Relaxed structures from a DFT study of these cases:
- an O vacancy with added N near the interface of amorphous Al2O3 on amorphous InGa3Zn2O8
- an O vacancy near the interface of amorphous Al2O3 on amorphous InGa3Zn2O8

They can include metastable forms and reference structures, such as a clean host or a free molecule. Learned potentials proposed many of the starting structures, and made any amorphous part.

A periodic cell (Al52Ga30In10NO157Zn20, charge +2, net moment 1 μB), relaxed in r2SCAN:
270
Lattice="11 0 0 0 11 0 0 0 25.3497" pbc="T T T"
O 7.87 9.346 0.205
Ga 8.346 3.961 0.305
O 0.288 9.887 0.318
In 2.506 3.86 0.477
O 5.536 7.135 0.57
Zn 7.562 0.288 0.682
Zn 3.613 0.632 0.732
Ga 5.52 5.194 0.984
Ga 3.424 7.308 1.043
Ga 9.583 9.076 0.953
O 8.971 5.514 1.114
O 5.822 3.167 1.208
O 3.669 5.431 1.174
O 1.518 7.718 1.223
In 0.017 6.18 1.292
O 8.992 2.845 1.61
O 3.014 2.247 1.693
Zn 10.931 2.847 1.741
O 3.307 10.024 1.718
O 0.356 0.977 1.795
Zn 1.446 9.693 1.948
O 8.985 10.545 2.117
O 6.276 0.328 2.167
O 0.83 4.434 2.309
O 9.868 7.782 2.336
Ga 6.045 2.065 2.63
O 6.012 5.513 2.788
Zn 8.307 6.397 2.777
O 3.953 7.768 2.796
O 7.232 7.999 2.986
Ga 10.267 0.349 3.198
Zn 8.724 3.629 3.334
Ga 5.636 7.278 3.397
Ga 2.843 1.987 3.481
Ga 3.865 9.816 3.452
In 7.292 10 3.462
O 0.377 9.814 3.616
O 0.946 6.689 3.834
O 7.29 2.426 3.935
O 4.662 2.525 3.869
Zn 4.792 4.561 3.913
Ga 10.714 8.05 3.973
O 2.876 0.303 4.105
Ga 1.288 4.785 4.08
O 10.004 1.888 4.257
O 8.721 5.237 4.295
Zn 2.781 7.114 4.346
O 5.437 9.718 4.389
O 1.766 2.929 4.58
O 3.121 5.201 4.67
O 8.71 10.68 4.882
O 2.97 8.887 5.037
Zn 1.626 10.331 5.141
Ga 8.314 1.51 5.219
O 5.207 7.206 5.202
Ga 5.5 2.435 5.573
O 5.92 4.246 5.611
O 10.014 7.971 5.63
O 0.53 4.689 5.816
Zn 10.704 2.902 5.876
Ga 4.634 8.84 5.996
O 6.66 1.112 6.096
In 7.817 4.997 6.219
Zn 4.808 5.825 6.415
O 8.755 2.863 6.488
In 2.442 3.843 6.543
Zn 10.76 6.314 6.604
O 4.056 2.426 6.733
In 9.131 9.565 6.677
O 0.55 10.287 6.676
O 4.538 10.448 6.989
O 7.093 9.155 7.183
O 0.962 2.438 7.425
O 1.363 7.058 7.426
Ga 6.317 10.801 7.4
O 9.207 5.722 7.494
O 6.326 5.996 7.647
O 3.639 5.079 7.74
Zn 1.511 0.565 7.77
O 4.223 8.049 7.791
Ga 0.867 8.739 7.761
O 8.856 0.252 8.045
Ga 4.452 1.92 8.451
In 8.044 2.218 8.467
O 10.124 8.847 8.455
O 6.138 1.174 8.691
Zn 2.9 6.703 8.678
Ga 3.863 9.796 8.677
In 6.193 7.82 8.765
O 3.155 0.75 8.908
Ga 5.47 4.824 8.944
O 2.025 9.561 8.878
O 7.142 3.991 9.099
Ga 0.382 2.743 9.193
Zn 8.783 5.127 9.264
O 9.66 3.218 9.503
O 5.505 9.714 9.61
O 0.258 0.884 9.696
O 4.522 3.297 9.659
Ga 9.608 10.924 9.741
O 1.637 3.965 9.775
O 4.858 6.301 9.934
Ga 9.518 7.906 9.903
O 7.793 7.326 9.97
Zn 1.907 0.075 10.372
O 10.07 6.233 10.374
O 8.227 0.983 10.541
Zn 6.308 0.245 10.561
O 2.086 6.968 10.564
Ga 3.092 3.36 10.796
O 9.85 9.485 10.953
In 0.782 5.422 11.138
O 2.987 9.834 11.315
O 2.466 1.784 11.538
In 9.16 2.578 11.611
Zn 7.89 6.316 11.735
Ga 4.468 6.364 11.73
Ga 2.179 8.312 11.848
O 5.321 1.046 12.038
O 0.024 3.533 11.95
O 3.517 4.697 12.016
O 8.284 4.459 12.11
O 6.107 6.897 12.383
Zn 3.681 0.19 12.513
O 10.317 1.139 12.836
Ga 1.102 1.597 12.816
Ga 9.878 9.132 12.795
O 3.504 7.494 12.893
O 8.514 7.888 12.917
O 0.647 8.345 13.001
O 0.638 5.657 13.276
Ga 6.19 1.891 13.381
O 1.975 0.097 13.516
Ga 6.754 8.29 13.468
O 8.038 2.141 13.598
O 5.999 3.717 13.614
Al 0.061 4.067 13.654
Zn 4.089 4.109 13.729
O 6.61 10.082 13.743
Al 7.874 4.084 13.783
O 1.296 2.891 14.091
Al 0.697 7.062 14.282
O 9.749 10.076 14.375
Ga 9.473 1.003 14.572
O 9.588 4.002 14.614
O 7.595 5.621 14.68
Al 3.765 7.522 14.68
O 4.214 5.729 14.94
O 5.75 7.644 14.984
O 5.55 1.376 15.096
O 3.362 9.289 15.085
Al 2.001 10.485 15.143
O 2.127 6.841 15.259
O 10.3 7.294 15.313
Al 6.539 10.863 15.293
Al 5.931 5.78 15.418
O 3.334 3.444 15.498
Al 1.517 2.549 15.849
Al 8.684 6.578 15.811
Al 9.958 9.021 15.816
O 8.119 0.451 15.897
Al 2.628 5.179 15.871
O 2.321 0.968 16.044
O 10.588 1.933 15.953
Al 4.848 2.707 16.141
O 8.276 8.337 16.119
O 0.685 9.654 16.086
O 0.953 4.331 16.184
Al 9.905 3.611 16.403
O 5.88 4.139 16.366
O 5.797 9.834 16.493
Al 6.53 8.148 16.732
Al 4.128 9.4 16.682
O 6.852 6.353 16.902
O 8.178 2.981 17.029
O 9.111 5.253 17.001
O 4.329 7.726 17.12
Al 7.361 4.578 17.258
Al 8.087 1.289 17.462
O 2.821 5.369 17.627
O 2.998 10.228 17.646
O 4.426 1.972 17.658
O 1.677 2.556 17.818
Al 1.249 9.627 17.817
Al 2.787 1.052 17.908
O 10.454 3.525 18.225
Al 1.346 4.387 18.185
Al 3.15 7.009 18.19
O 6.658 0.663 18.306
O 10.403 9.106 18.29
O 1.683 7.992 18.375
O 6.861 8.57 18.438
O 9.462 0.853 18.504
Al 0.051 1.839 18.536
O 1 0.221 18.626
O 0.326 5.825 18.59
Al 9.72 5.142 18.865
Al 10.977 7.507 19.031
Al 5.234 1.549 19.205
N 7.231 4.762 19.175
O 9.146 6.898 19.207
Al 6.432 10.131 19.271
Al 9.595 10.299 19.369
O 6.591 5.912 19.645
Al 7.58 7.494 19.588
O 3.489 0.99 19.671
O 4.793 9.352 19.709
O 3.907 6.679 19.808
O 2.011 4.275 20.035
O 8.045 9.923 20.157
O 0.55 1.925 20.272
O 6.088 2.695 20.278
Al 1.051 0.184 20.518
O 5.767 0.337 20.558
O 9.84 4.737 20.612
O 2.194 9.784 20.649
Al 6.197 4.376 20.741
Al 4.87 7.915 20.689
Al 3.87 10.559 20.683
Al 3.1 5.449 20.816
O 0.278 7.53 20.773
O 10.482 10.393 20.85
O 6.681 8.032 21.147
Al 1.419 3.066 21.209
O 4.492 4.49 21.398
Al 0.169 5.829 21.547
Al 6.705 1.55 21.615
Al 1.796 8.222 21.612
O 1.966 6.275 21.878
Al 7.689 9.47 21.856
O 8.371 2.295 22
O 3.696 8.259 21.954
Al 9.003 4.218 22.102
O 7.297 4.831 22.085
O 1.071 0.434 22.316
O 2.74 2.464 22.285
O 0.482 4.018 22.359
O 3.977 10.969 22.497
Al 4.223 3.307 22.72
O 9.164 9.021 22.721
Al 10.685 10.23 22.656
O 6.988 10.92 22.673
O 9.86 5.969 22.788
O 5.719 2.378 22.884
Al 2.539 0.834 23.085
O 0.892 8.867 23.089
O 5.088 6.333 23.213
Al 6.658 5.744 23.472
Al 4.263 7.797 23.548
Al 8.857 1.795 23.638
Al 9.343 7.442 23.575
Al 5.407 10.756 23.551
O 9.367 3.609 23.941
O 10.071 0.533 23.962
O 7.651 7.105 24.008
O 5.511 9.039 23.992
Al 0.15 3.976 24.075
O 4.125 3.443 24.466
O 2.177 0.531 24.741
O 2.939 7.959 24.657
Al 5.776 2.521 24.801
O 6.719 4.59 24.848
Al 1.123 8.392 24.831
O 5.194 0.786 24.949
O 7.588 1.883 24.863
O 0.99 5.186 24.995
O 10.353 7.691 24.999
O 0.611 2.603 25.094
Al 6.668 8.178 25.066
Al 0.484 0.741 25.303

A periodic cell (Al52Ga30In10NO157Zn20, charge +1), relaxed in r2SCAN:
270
Lattice="11 0 0 0 11 0 0 0 25.3497" pbc="T T T"
O 7.871 9.339 0.215
Ga 8.359 3.957 0.297
O 0.308 9.902 0.322
In 2.534 3.861 0.434
O 5.572 7.149 0.621
Zn 7.539 0.277 0.661
Zn 3.625 0.645 0.725
Ga 5.539 5.2 0.97
Ga 3.439 7.31 1.035
Ga 9.593 9.083 0.95
O 8.977 5.514 1.117
O 5.821 3.163 1.198
O 3.686 5.432 1.16
O 1.532 7.727 1.228
In 0.023 6.191 1.302
O 9.001 2.849 1.613
O 3.019 2.265 1.687
Zn 10.945 2.866 1.728
O 3.315 10.047 1.727
O 0.37 0.993 1.794
Zn 1.458 9.696 1.949
O 8.992 10.547 2.12
O 6.282 0.328 2.17
O 0.806 4.453 2.338
O 9.875 7.79 2.343
Ga 6.052 2.068 2.623
O 6.016 5.502 2.788
Zn 8.319 6.392 2.782
O 3.956 7.777 2.791
O 7.249 7.99 3.031
Ga 10.279 0.362 3.184
Zn 8.731 3.627 3.335
Ga 5.639 7.27 3.378
Ga 2.84 1.998 3.472
Ga 3.872 9.834 3.458
In 7.299 9.999 3.459
O 0.382 9.826 3.619
O 7.292 2.423 3.937
O 4.664 2.523 3.865
Zn 4.787 4.558 3.905
O 0.954 6.705 3.856
Ga 10.718 8.063 3.98
O 2.876 0.318 4.112
Ga 1.286 4.797 4.093
O 10.003 1.88 4.265
O 8.72 5.229 4.305
Zn 2.795 7.123 4.341
O 5.441 9.736 4.396
O 1.77 2.935 4.585
O 3.123 5.205 4.673
O 8.695 10.674 4.898
O 2.973 8.9 5.035
Zn 1.628 10.342 5.146
Ga 8.312 1.504 5.221
O 5.193 7.21 5.188
Ga 5.494 2.433 5.572
O 5.912 4.243 5.61
O 10.012 7.971 5.634
O 0.528 4.689 5.827
Zn 10.697 2.904 5.88
Ga 4.639 8.843 5.994
O 6.656 1.119 6.11
In 7.807 4.989 6.226
Zn 4.797 5.828 6.402
O 8.753 2.856 6.491
In 2.437 3.834 6.548
Zn 10.752 6.314 6.611
O 4.053 2.421 6.737
In 9.117 9.555 6.683
O 0.547 10.282 6.678
O 4.533 10.449 6.993
O 7.077 9.149 7.187
O 0.951 2.437 7.432
O 1.361 7.053 7.431
Ga 6.312 10.799 7.406
O 9.201 5.711 7.497
O 6.31 6.003 7.637
O 3.638 5.074 7.737
Zn 1.488 0.561 7.785
O 4.214 8.049 7.786
Ga 0.859 8.733 7.762
O 8.841 0.242 8.052
O 10.114 8.829 8.448
Ga 4.443 1.913 8.456
In 8.032 2.212 8.469
O 6.126 1.166 8.701
Zn 2.897 6.7 8.684
Ga 3.852 9.791 8.677
In 6.178 7.812 8.774
O 3.144 0.743 8.909
Ga 5.447 4.82 8.932
O 2.015 9.553 8.885
O 7.122 3.991 9.064
Ga 0.366 2.744 9.203
Zn 8.764 5.134 9.275
O 9.642 3.214 9.504
O 5.493 9.706 9.614
O 0.247 0.877 9.689
O 4.507 3.291 9.663
O 1.63 3.958 9.778
Ga 9.591 10.927 9.752
O 4.837 6.293 9.929
Ga 9.511 7.896 9.905
O 7.793 7.285 9.951
Zn 1.902 0.077 10.382
O 10.089 6.23 10.354
O 8.209 0.984 10.542
Zn 6.288 0.24 10.574
O 2.105 6.958 10.58
Ga 3.079 3.347 10.807
O 9.829 9.479 10.946
In 0.784 5.417 11.15
O 2.975 9.828 11.321
O 2.442 1.772 11.541
In 9.141 2.58 11.623
Zn 7.839 6.317 11.749
Ga 4.419 6.37 11.727
Ga 2.161 8.312 11.865
O 5.292 1.035 12.041
O 0.001 3.54 11.951
O 3.489 4.692 12.02
O 8.236 4.455 12.087
O 6.06 6.933 12.35
Zn 3.665 0.168 12.543
O 10.296 1.13 12.823
Ga 1.081 1.58 12.827
Ga 9.849 9.127 12.794
O 3.471 7.49 12.916
O 8.469 7.903 12.892
O 0.617 8.335 12.988
O 0.632 5.651 13.278
Ga 6.163 1.876 13.39
O 1.952 0.079 13.525
Ga 6.713 8.291 13.477
O 8.011 2.13 13.585
O 5.967 3.702 13.594
Al 0.045 4.064 13.666
Zn 4.065 4.112 13.743
Al 7.84 4.09 13.774
O 6.568 10.085 13.751
O 1.282 2.883 14.083
Al 0.672 7.059 14.281
O 9.723 10.077 14.365
Ga 9.444 1.006 14.572
O 9.549 3.997 14.581
O 7.544 5.647 14.626
Al 3.743 7.519 14.714
O 4.185 5.724 14.951
O 5.716 7.646 14.985
O 5.521 1.368 15.104
O 3.34 9.295 15.092
Al 1.974 10.481 15.165
O 2.094 6.84 15.266
O 10.257 7.3 15.275
Al 6.509 10.854 15.311
Al 5.907 5.772 15.431
O 3.301 3.443 15.504
Al 8.644 6.56 15.795
Al 9.924 9.015 15.805
O 8.097 0.427 15.898
O 10.553 1.94 15.921
Al 1.466 2.547 15.855
Al 2.583 5.171 15.879
O 2.283 0.973 16.049
Al 4.819 2.71 16.148
O 8.248 8.333 16.11
O 0.648 9.649 16.09
O 0.9 4.328 16.155
Al 9.85 3.627 16.404
O 5.857 4.134 16.357
O 5.771 9.819 16.511
Al 6.524 8.14 16.75
Al 4.098 9.394 16.698
O 9.072 5.247 16.938
O 6.825 6.35 16.89
O 8.149 2.955 16.972
O 4.267 7.709 17.096
Al 7.322 4.549 17.317
Al 8.071 1.285 17.458
O 2.74 5.366 17.632
O 2.953 10.224 17.64
O 4.393 1.967 17.659
O 1.629 2.564 17.818
Al 1.202 9.614 17.831
Al 2.746 1.054 17.913
O 10.394 3.514 18.233
Al 1.241 4.404 18.196
Al 3.097 6.999 18.185
O 6.636 0.662 18.3
O 10.382 9.107 18.307
O 1.635 7.976 18.378
O 9.443 0.851 18.507
O 6.859 8.558 18.46
O 0.978 0.225 18.635
Al 0.018 1.852 18.563
O 0.197 5.803 18.59
Al 9.534 5.127 18.971
Al 10.925 7.481 19.061
Al 5.216 1.554 19.203
N 7.532 4.678 19.158
O 9.138 6.951 19.304
Al 6.428 10.131 19.273
Al 9.581 10.3 19.38
O 6.605 5.897 19.616
Al 7.528 7.422 19.606
O 3.464 0.989 19.671
O 4.776 9.367 19.674
O 3.882 6.698 19.786
O 2.001 4.298 20.037
O 8.028 9.989 20.173
O 0.551 1.932 20.29
O 6.083 2.696 20.268
Al 1.056 0.188 20.521
O 5.742 0.34 20.562
Al 6.299 4.408 20.601
Al 4.867 7.925 20.644
O 9.953 4.723 20.696
O 2.196 9.783 20.655
Al 3.872 10.563 20.681
Al 3.129 5.446 20.805
O 0.31 7.508 20.794
O 10.486 10.396 20.856
Al 1.446 3.075 21.208
O 6.657 8.064 21.156
O 4.549 4.515 21.362
Al 6.707 1.557 21.595
Al 0.223 5.804 21.581
Al 1.814 8.21 21.608
Al 7.692 9.475 21.848
O 2.021 6.281 21.899
O 3.723 8.263 21.939
O 8.38 2.29 21.993
Al 8.995 4.205 22.093
O 7.311 4.83 22.071
O 2.798 2.45 22.241
O 1.083 0.435 22.323
O 0.607 4.023 22.418
O 3.982 10.954 22.505
Al 4.271 3.324 22.668
O 9.169 9.021 22.723
Al 10.697 10.226 22.654
O 6.997 10.923 22.675
O 5.739 2.361 22.887
O 9.93 5.957 22.856
Al 2.559 0.85 23.073
O 0.905 8.867 23.095
O 5.085 6.319 23.296
Al 6.667 5.733 23.449
Al 4.27 7.802 23.533
Al 5.418 10.755 23.545
Al 8.864 1.789 23.629
Al 9.362 7.44 23.575
O 9.38 3.6 23.932
O 10.083 0.535 23.966
O 7.664 7.097 23.998
O 5.518 9.038 23.999
Al 0.153 4.013 24.084
O 4.143 3.443 24.431
O 2.192 0.567 24.737
O 2.956 7.976 24.66
Al 5.786 2.519 24.783
O 6.736 4.589 24.844
Al 1.135 8.402 24.833
O 7.602 1.886 24.864
O 5.216 0.778 24.955
O 1.004 5.203 25.028
O 10.356 7.713 25.014
O 0.613 2.627 25.105
Al 6.678 8.166 25.055
Al 0.496 0.758 25.295

A periodic cell (Al52Ga30In10NO157Zn20, net moment 1 μB), relaxed in r2SCAN:
270
Lattice="11 0 0 0 11 0 0 0 25.3497" pbc="T T T"
O 7.864 9.353 0.229
In 2.467 3.906 0.34
Ga 8.373 4.037 0.299
O 0.325 10.014 0.269
Zn 7.498 0.298 0.589
Zn 3.606 0.757 0.71
O 5.623 7.161 0.67
Ga 5.515 5.207 0.932
Ga 9.609 9.165 0.944
Ga 3.445 7.338 0.999
O 3.662 5.463 1.123
O 5.792 3.174 1.172
O 8.983 5.582 1.154
O 1.557 7.828 1.221
In 0.034 6.286 1.336
O 8.918 2.896 1.642
Zn 10.876 2.988 1.616
O 0.352 1.112 1.735
O 2.988 2.361 1.679
O 3.32 10.159 1.726
Zn 1.462 9.797 1.896
O 6.29 0.365 2.146
O 8.994 10.607 2.116
O 0.707 4.525 2.387
O 9.878 7.875 2.371
Ga 6.055 2.104 2.603
O 5.987 5.499 2.773
Zn 8.347 6.45 2.801
O 3.96 7.842 2.753
Ga 10.297 0.461 3.114
O 7.252 8.013 3.09
Zn 8.685 3.683 3.347
Ga 5.631 7.274 3.314
Ga 2.814 2.059 3.45
Ga 3.873 9.911 3.445
In 7.297 10.034 3.431
O 0.389 9.922 3.595
O 4.651 2.555 3.849
Zn 4.75 4.582 3.886
O 0.957 6.777 3.868
O 7.252 2.449 3.971
Ga 10.742 8.158 3.983
O 2.874 0.389 4.123
Ga 1.255 4.854 4.104
O 9.984 1.894 4.28
O 8.7 5.271 4.334
Zn 2.813 7.173 4.289
O 5.436 9.817 4.4
O 1.753 2.978 4.596
O 3.102 5.247 4.675
O 8.629 10.689 4.935
O 2.963 8.951 5.011
O 5.159 7.244 5.144
Zn 1.621 10.399 5.133
Ga 8.305 1.524 5.229
Ga 5.494 2.469 5.548
O 5.883 4.285 5.611
O 10.057 8.035 5.653
O 0.516 4.727 5.843
Zn 10.696 2.935 5.864
Ga 4.629 8.876 5.959
O 6.658 1.188 6.169
In 7.782 5.013 6.237
Zn 4.774 5.88 6.387
O 8.755 2.888 6.498
In 2.437 3.86 6.536
Zn 10.732 6.346 6.607
O 4.051 2.441 6.731
In 9.095 9.579 6.689
O 0.566 10.314 6.689
O 4.526 10.462 6.996
O 7.067 9.167 7.217
O 0.94 2.468 7.44
Ga 6.302 10.82 7.397
O 9.169 5.775 7.504
O 1.326 7.065 7.481
O 6.285 6.027 7.636
O 3.632 5.098 7.74
Zn 1.498 0.602 7.768
O 4.203 8.054 7.767
Ga 0.845 8.761 7.762
O 8.838 0.262 8.062
Ga 4.433 1.915 8.443
In 8.011 2.216 8.459
O 10.101 8.874 8.475
O 6.107 1.156 8.731
Zn 2.878 6.719 8.701
Ga 3.845 9.783 8.666
In 6.161 7.821 8.782
O 3.129 0.744 8.9
Ga 5.41 4.832 8.914
O 2.017 9.529 8.909
O 7.096 4 9.036
Ga 0.346 2.738 9.211
Zn 8.75 5.127 9.258
O 9.62 3.215 9.516
O 5.46 9.691 9.64
O 0.238 0.871 9.701
O 4.485 3.291 9.656
O 1.609 3.943 9.811
Ga 9.586 10.912 9.76
O 4.83 6.297 9.949
Ga 9.494 7.892 9.904
O 7.772 7.296 9.972
Zn 1.897 0.039 10.371
O 10.058 6.222 10.372
Zn 6.28 0.224 10.579
O 8.2 0.968 10.558
O 2.103 6.927 10.619
Ga 3.07 3.326 10.819
O 9.804 9.459 10.973
In 0.752 5.4 11.165
O 2.969 9.797 11.336
O 2.442 1.739 11.539
In 9.125 2.558 11.645
Zn 7.837 6.287 11.745
Ga 4.423 6.348 11.754
Ga 2.18 8.28 11.906
O 10.966 3.526 11.977
O 3.521 4.654 12.037
O 5.307 0.995 12.081
O 8.189 4.421 12.13
O 6.067 6.879 12.399
Zn 3.667 0.135 12.544
O 10.291 1.075 12.821
Ga 1.074 1.523 12.817
Ga 9.841 9.079 12.813
O 8.479 7.831 12.941
O 3.485 7.452 12.968
O 0.618 8.302 13.01
O 0.643 5.616 13.29
Ga 6.18 1.801 13.448
O 1.953 0.032 13.519
O 8.026 2.079 13.624
Ga 6.724 8.214 13.551
O 5.979 3.621 13.696
Al 0.06 4.03 13.701
Zn 4.098 4.082 13.755
Al 7.821 4.053 13.824
O 6.562 10.012 13.811
O 1.292 2.824 14.065
Al 0.688 7.024 14.293
O 9.694 10.017 14.388
Ga 9.438 0.94 14.578
O 9.543 3.999 14.597
O 7.514 5.579 14.74
Al 3.763 7.469 14.793
O 4.203 5.663 14.995
O 5.749 7.579 15.076
O 3.367 9.265 15.099
O 5.527 1.304 15.159
Al 1.993 10.431 15.155
O 2.099 6.783 15.276
O 10.286 7.247 15.309
Al 6.5 10.783 15.368
O 3.307 3.384 15.497
Al 5.893 5.729 15.584
Al 1.468 2.492 15.838
Al 8.696 6.488 15.796
Al 9.924 8.97 15.849
O 8.095 0.361 15.929
O 10.546 1.895 15.898
Al 2.574 5.101 15.858
O 2.277 0.92 16.04
O 0.876 4.27 16.087
O 8.262 8.238 16.109
O 0.64 9.626 16.058
Al 4.816 2.666 16.18
Al 9.853 3.572 16.39
O 5.842 4.083 16.512
O 5.777 9.741 16.575
Al 4.096 9.329 16.73
Al 6.608 8.102 16.837
O 8.152 2.918 16.958
O 9.06 5.198 16.99
O 4.144 7.626 17.049
O 6.786 6.292 17.067
Al 7.344 4.494 17.446
Al 8.053 1.253 17.467
O 2.708 5.286 17.602
O 2.927 10.164 17.634
O 4.338 1.91 17.665
O 1.626 2.52 17.792
Al 1.159 9.597 17.792
Al 2.724 0.989 17.906
Al 2.931 6.957 18.122
O 10.43 3.482 18.216
Al 1.245 4.352 18.209
O 6.61 0.672 18.308
O 1.495 7.954 18.266
O 10.278 9.09 18.257
O 9.45 0.863 18.491
O 0.203 5.795 18.516
O 7.006 8.597 18.505
O 0.959 0.19 18.601
Al 0.031 1.815 18.552
Al 9.615 5.075 18.896
Al 10.856 7.456 19.035
Al 5.147 1.541 19.212
N 7.724 4.375 19.343
O 9.026 6.814 19.292
Al 6.458 10.13 19.322
Al 9.572 10.32 19.382
O 3.4 0.886 19.673
Al 7.438 7.374 19.709
O 4.85 9.278 19.668
O 3.504 6.775 19.764
O 5.992 6.323 19.911
O 1.91 4.271 20.015
O 5.945 2.804 20.216
O 8.043 10.194 20.226
O 0.547 1.899 20.274
Al 1.117 0.15 20.487
O 5.68 0.371 20.544
Al 6.044 4.625 20.49
Al 4.912 7.704 20.524
O 2.2 9.695 20.611
O 9.983 4.745 20.683
Al 3.881 10.428 20.677
Al 2.965 5.473 20.79
O 0.275 7.457 20.753
O 10.54 10.362 20.82
Al 1.413 3.047 21.229
Al 8.522 3.95 21.168
O 6.812 8.199 21.242
O 4.39 4.587 21.354
Al 6.597 1.563 21.585
Al 0.198 5.783 21.644
Al 1.821 8.154 21.577
O 8.306 2.28 21.851
O 7.199 4.854 21.934
O 3.803 8.195 21.871
Al 7.752 9.569 21.877
O 1.969 6.299 21.965
O 2.817 2.436 22.191
O 1.141 0.414 22.276
O 0.669 4.054 22.422
O 3.981 10.894 22.496
Al 10.735 10.261 22.637
Al 4.223 3.389 22.66
O 6.949 10.977 22.669
O 9.222 9.099 22.77
O 5.701 2.437 22.851
Al 2.599 0.86 23.04
O 10.204 6.04 23.081
O 0.927 8.873 23.069
Al 6.742 5.72 23.41
O 5.15 6.313 23.363
Al 4.308 7.796 23.486
Al 8.874 1.949 23.585
Al 9.434 7.499 23.611
Al 5.405 10.726 23.555
O 10.105 0.667 23.876
Al 10.988 4.33 23.996
O 7.735 7.085 23.989
O 5.538 9.027 24.017
O 9.33 3.636 24.061
O 4.121 3.484 24.417
O 2.988 8.006 24.626
O 2.189 0.694 24.705
Al 5.786 2.549 24.747
O 7.564 1.865 24.783
O 6.736 4.595 24.83
Al 1.158 8.459 24.815
O 5.18 0.81 24.917
Al 6.71 8.141 25.039
O 0.595 2.8 25.062
O 0.99 5.329 25.065
O 10.364 7.821 25.078
Al 0.485 0.908 25.221
